Relaxed surfaces of GeBeN2 (Pmc21)

Miller indices refer to the conventional cell with roughly a = 3.0 Å, b = 5.1 Å, c = 4.8 Å. A slab's termination, or an adsorbate's site, needn't be the most stable one. Unless it was free, the lattice is the bulk crystal's, which may come from another functional.

A (010) slab (6 Be, 6 Ge and 12 N atoms), relaxed in r2SCAN:
24
Lattice="2.9775 0 0 0 4.8337 0 0 0 27.6511" pbc="T T F"
N 1.489 3.138 7.026
Be 1.489 4.719 7.276
N 0 0.563 7.797
Ge 0 2.443 7.781
N 0 2.955 9.627
Ge 0 4.813 9.634
Be 1.489 2.426 10.426
N 1.489 0.654 10.485
Be 1.489 0 12.118
N 1.489 3.071 12.06
N 0 0.55 12.928
Ge 0 2.416 12.933
N 0 2.967 14.723
Ge 0 4.833 14.718
Be 1.489 2.417 15.533
N 1.489 0.654 15.591
Be 1.489 0.01 17.225
N 1.489 3.071 17.166
N 0 0.539 18.024
Ge 0 2.396 18.017
Ge 0 0.026 19.87
N 0 2.98 19.854
Be 1.489 2.302 20.375
N 1.489 0.721 20.625
